Relaxed crystal structures

NiRhO3 (R-3), relaxed in r2SCAN+U:
{"group": "R-3", "cell": {"a": 5.042, "c": 13.783}, "sites": [["Ni", "6c", 0, 0, 0.1459], ["Rh", "6c", 0, 0, 0.3442], ["O", "18f", 0.0064, 0.6979, 0.2507]]}

CdNi2O4 (Imma), relaxed in r2SCAN+U:
{"group": "Imma", "cell": {"a": 5.965, "b": 5.982, "c": 8.631}, "sites": [["Cd", "4e", 0, 0.25, 0.1162], ["Ni", "4b", 0, 0, 0.5], ["Ni", "4d", 0.25, 0.25, 0.75], ["O", "8h", 0, 0.9586, 0.2591], ["O", "8i", 0.2856, 0.25, 0.9684]]}

CdNi2O4 (I41/a), relaxed in r2SCAN+U:
{"group": "I4_1/a", "origin": 2, "cell": {"a": 6.112, "c": 8.218}, "sites": [["Cd", "4b", 0, 0.25, 0.625], ["Ni", "8c", 0, 0, 0], ["O", "16f", 0.0282, 0.0374, 0.2293]]}

HgNi2O4 (I41/a), relaxed in r2SCAN+U:
{"group": "I4_1/a", "origin": 2, "cell": {"a": 6.183, "c": 8.241}, "sites": [["Hg", "4b", 0, 0.25, 0.625], ["Ni", "8c", 0, 0, 0], ["O", "16f", 0.0264, 0.0427, 0.2288]]}

CaNi2O4 (I41/a), relaxed in r2SCAN+U:
{"group": "I4_1/a", "origin": 2, "cell": {"a": 6.091, "c": 8.557}, "sites": [["Ca", "4b", 0, 0.25, 0.625], ["Ni", "8c", 0, 0, 0], ["O", "16f", 0.0419, 0.0287, 0.2196]]}
